Relaxed surfaces of Zr2PtAl3 (P63/mmc)

Miller indices refer to the conventional cell with roughly a = 5.4 Å, c = 8.4 Å. A slab's termination, or an adsorbate's site, needn't be the most stable one. Unless it was free, the lattice is the bulk crystal's, which may come from another functional.

A (10-10) slab (24 Al, 8 Pt and 16 Zr atoms), relaxed in r2SCAN:
48
Lattice="5.3173 0 0 0 8.3965 0 0 0 31.9932" pbc="T T F"
Al 2.659 6.301 7.44
Zr 0 4.766 7.701
Zr 0 7.835 7.701
Al 1.268 2.102 8.331
Al 4.049 2.102 8.331
Pt 2.659 0.04 8.969
Pt 2.659 4.165 8.968
Al 1.327 6.3 9.834
Al 3.991 6.3 9.834
Zr 0 0.557 10.649
Al 2.659 2.102 10.635
Zr 0 3.646 10.648
Zr 2.659 4.782 12.105
Al 0 6.299 12.128
Zr 2.659 7.817 12.105
Al 1.355 2.101 12.926
Al 3.962 2.101 12.926
Pt 0 0.001 13.686
Pt 0 4.2 13.685
Al 1.352 6.298 14.458
Al 3.966 6.298 14.458
Zr 2.659 0.562 15.233
Zr 2.659 3.637 15.233
Al 0 2.1 15.253
Al 2.659 6.297 16.74
Zr 0 4.759 16.76
Zr 0 7.834 16.76
Al 1.307 2.098 17.536
Al 4.01 2.098 17.536
Pt 2.659 4.197 18.308
Pt 2.659 8.396 18.308
Al 1.303 6.296 19.067
Al 4.014 6.296 19.067
Zr 0 0.579 19.888
Al 2.659 2.097 19.865
Zr 0 3.615 19.888
Zr 2.659 4.75 21.345
Zr 2.659 7.839 21.345
Al 0 6.294 21.358
Al 1.332 2.096 22.159
Al 3.985 2.096 22.159
Pt 0 4.232 23.025
Pt 0 8.357 23.025
Al 1.39 6.294 23.662
Al 3.927 6.294 23.662
Zr 2.659 0.561 24.292
Zr 2.659 3.63 24.292
Al 0 2.096 24.554

A (10-11) slab (36 Al, 12 Pt and 24 Zr atoms), relaxed in r2SCAN with the first 24 atoms held:
72
Lattice="9.9385 0 0 2.8449 10.2767 0 0 0 26.4957" pbc="T T F"
Al 9.568 1.488 11.543
Al 10.29 4.091 11.54
Al 10.99 6.626 11.543
Al 11.712 9.229 11.54
Pt 2.124 2.193 11.867
Pt 3.547 7.331 11.867
Al 3.898 0.295 12.193
Al 4.62 2.898 12.19
Al 5.32 5.433 12.193
Al 6.042 8.036 12.19
Zr 7.573 3.456 12.818
Zr 8.995 8.595 12.818
Al 8.167 0.521 13.532
Zr 2.604 4.82 13.481
Al 9.589 5.659 13.532
Zr 4.026 9.959 13.481
Pt 5.671 1.211 13.887
Pt 7.094 6.349 13.887
Al 3.176 1.901 14.241
Al 4.598 7.04 14.241
Zr 10.161 2.74 14.292
Zr 11.584 7.878 14.292
Zr 5.192 4.104 14.955
Zr 6.614 9.242 14.955
Al 1.878 0.837 7.496
Al 2.605 3.472 7.494
Al 3.3 5.976 7.496
Al 4.028 8.61 7.494
Pt 4.966 4.16 8.131
Pt 6.389 9.298 8.131
Al 6.716 2.263 8.188
Al 7.44 4.892 8.188
Al 8.138 7.401 8.188
Al 8.862 10.03 8.188
Zr 8.923 0.299 8.797
Zr 10.345 5.437 8.797
Zr 4.01 1.662 9.363
Zr 5.433 6.8 9.363
Al 1.091 2.477 9.456
Al 2.513 7.616 9.456
Pt 8.577 3.164 9.758
Pt 9.999 8.302 9.758
Al 6.13 3.837 10.295
Zr 3.011 4.714 10.254
Al 7.552 8.975 10.295
Zr 4.433 9.852 10.254
Zr 6.597 0.942 10.965
Zr 8.019 6.08 10.965
Al 7.412 2.145 15.582
Al 8.109 4.653 15.587
Al 8.834 7.284 15.582
Al 9.531 9.792 15.587
Pt 9.197 0.237 15.914
Pt 10.62 5.375 15.914
Al 1.737 0.929 16.215
Al 2.43 3.48 16.213
Al 3.16 6.068 16.215
Al 3.853 8.618 16.213
Zr 4.776 1.457 16.847
Zr 6.198 6.595 16.847
Zr 9.736 2.84 17.526
Zr 11.159 7.978 17.526
Al 6.691 3.693 17.749
Al 8.113 8.832 17.749
Pt 4.209 4.368 17.812
Pt 5.631 9.507 17.812
Zr 7.467 0.733 18.161
Zr 8.889 5.872 18.161
Al 1.747 5.063 18.429
Al 3.17 10.201 18.429
Zr 2.543 2.078 18.733
Zr 3.966 7.216 18.733

A (21-30) slab (36 Al, 12 Pt and 24 Zr atoms), relaxed in r2SCAN:
72
Lattice="8.3965 0 0 0 14.09 0 0 0 26.6618" pbc="T T F"
Al 2.099 11.877 7.679
Al 6.297 10.024 7.984
Zr 0.563 0.059 8.608
Zr 3.637 0.059 8.608
Al 6.298 12.652 8.725
Pt 0.003 11.167 9.014
Pt 4.195 11.167 9.014
Al 2.099 2.554 9.167
Al 2.098 9.678 9.301
Al 6.297 0.964 9.581
Zr 4.762 8.243 9.632
Zr 7.833 8.242 9.632
Zr 0.556 4.948 10.213
Zr 3.639 4.946 10.213
Al 2.099 12.172 10.265
Al 6.298 3.558 10.509
Al 6.297 10.644 10.523
Pt 4.242 2.063 10.647
Pt 8.353 2.062 10.647
Al 2.1 7.51 10.786
Al 2.1 0.556 11.075
Al 6.296 6.091 11.075
Zr 4.759 13.098 11.364
Zr 7.835 13.098 11.363
Al 2.098 3.056 11.872
Zr 0.568 10.114 11.912
Zr 3.63 10.114 11.912
Al 6.296 1.524 12.211
Al 6.297 8.617 12.154
Pt 0.005 7.08 12.374
Pt 4.193 7.08 12.375
Al 2.099 5.554 12.693
Al 2.098 12.684 12.842
Zr 4.763 4.065 13.03
Zr 7.831 4.065 13.03
Al 6.298 11.107 13.123
Al 2.099 8.107 13.539
Zr 0.565 1.06 13.631
Zr 3.633 1.06 13.632
Al 6.299 6.531 13.82
Al 6.298 13.66 13.969
Pt 4.203 12.135 14.286
Pt 8.391 12.134 14.288
Al 2.1 3.601 14.451
Al 2.099 10.598 14.508
Zr 4.766 9.101 14.75
Al 6.299 2.069 14.79
Zr 7.829 9.101 14.75
Zr 0.562 6.116 15.299
Zr 3.637 6.117 15.298
Al 6.296 4.569 15.587
Al 2.101 13.124 15.587
Al 6.296 11.705 15.875
Pt 0.044 3.063 16.014
Pt 4.155 3.062 16.015
Al 2.1 8.571 16.139
Al 2.099 1.567 16.153
Zr 4.757 0.178 16.448
Zr 7.84 0.177 16.448
Al 6.298 7.042 16.397
Zr 0.563 10.973 17.03
Zr 3.634 10.972 17.03
Al 2.099 4.161 17.081
Al 6.298 9.537 17.36
Al 6.298 2.57 17.495
Pt 4.201 8.047 17.648
Pt 8.394 8.047 17.648
Al 2.099 6.562 17.937
Zr 4.76 5.066 18.054
Zr 7.833 5.065 18.054
Al 2.1 9.191 18.678
Al 6.297 7.337 18.983
